Relaxed surfaces of Fe2O3 (R-3c)

Miller indices refer to the conventional cell with roughly a = 5.0 Å, c = 13.8 Å. A slab's termination, or an adsorbate's site, needn't be the most stable one. Unless it was free, the lattice is the bulk crystal's, which may come from another functional.

A (01-12) slab with H added as an adsorbate (8 Fe, 1 H and 12 O atoms, net moment 1 μB), relaxed in r2SCAN with the first 10 atoms held:
21
Lattice="5.0082 0 0 0 5.4218 0 0 0 20.0652" pbc="T T F"
O 1.705 0.804 5.871
O 0.8 3.515 5.871
Fe 0.205 1.778 6.302
Fe 2.299 4.489 6.303
O 4.039 0.27 6.851
O 3.473 2.981 6.851
Fe 2.619 1.478 7.666
Fe 4.893 4.189 7.665
O 0.826 2.135 8.144
O 1.678 4.845 8.144
O 3.341 1.298 9.393
O 4.229 4.015 9.516
Fe 0.05 2.112 9.901
Fe 2.429 4.823 9.892
O 0.995 0.643 10.736
O 1.612 3.339 10.772
Fe 2.731 1.807 11.225
Fe 4.894 4.603 11.268
O 3.401 0.131 11.755
O 4.286 2.848 12.041
H 4.855 2.301 12.59

A (01-12) slab (8 Fe and 12 O atoms), relaxed in r2SCAN with the first 10 atoms held:
20
Lattice="5.0082 0 0 0 5.4218 0 0 0 20.0652" pbc="T T F"
O 1.705 0.804 5.871
O 0.8 3.515 5.871
Fe 0.205 1.778 6.302
Fe 2.299 4.489 6.303
O 4.039 0.27 6.851
O 3.473 2.981 6.851
Fe 2.619 1.478 7.666
Fe 4.893 4.189 7.665
O 0.826 2.135 8.144
O 1.678 4.845 8.144
O 3.329 1.375 9.421
O 4.186 4.083 9.424
Fe 0.115 2.03 9.9
Fe 2.389 4.742 9.901
O 0.968 0.529 10.717
O 1.538 3.24 10.715
Fe 2.71 1.737 11.265
Fe 4.804 4.446 11.265
O 4.211 2.707 11.695
O 3.302 5.419 11.693

A (01-12) slab (8 Fe and 12 O atoms), relaxed in HSE06+D4 with the first 10 atoms held:
20
Lattice="5.0082 0 0 0 5.4218 0 0 0 20.0652" pbc="T T F"
O 1.705 0.804 5.871
O 0.8 3.515 5.871
Fe 0.205 1.778 6.302
Fe 2.299 4.489 6.303
O 4.039 0.27 6.851
O 3.473 2.981 6.851
Fe 2.619 1.478 7.666
Fe 4.893 4.189 7.665
O 0.826 2.135 8.144
O 1.678 4.845 8.144
O 3.323 1.345 9.425
O 4.189 4.056 9.425
Fe 0.103 2.018 9.898
Fe 2.401 4.729 9.898
O 0.976 0.519 10.711
O 1.528 3.23 10.711
Fe 2.694 1.711 11.254
Fe 4.818 4.422 11.254
O 4.209 2.672 11.677
O 3.303 5.383 11.677

A (01-12) slab with H added as an adsorbate (8 Fe, 1 H and 12 O atoms, net moment 1 μB), relaxed in HSE06+D4 with the first 10 atoms held:
21
Lattice="5.0082 0 0 0 5.4218 0 0 0 20.0652" pbc="T T F"
O 1.705 0.804 5.871
O 0.8 3.515 5.871
Fe 0.205 1.778 6.302
Fe 2.299 4.489 6.303
O 4.039 0.27 6.851
O 3.473 2.981 6.851
Fe 2.619 1.478 7.666
Fe 4.893 4.189 7.665
O 0.826 2.135 8.144
O 1.678 4.845 8.144
O 3.337 1.32 9.393
O 4.186 3.975 9.488
Fe 0.04 2.058 9.836
Fe 2.403 4.795 9.92
O 0.911 0.592 10.701
O 1.484 3.309 10.736
Fe 2.626 1.782 11.326
Fe 4.852 4.527 11.263
O 3.312 0.004 11.688
O 4.246 2.809 12.093
H 4.849 2.251 12.585
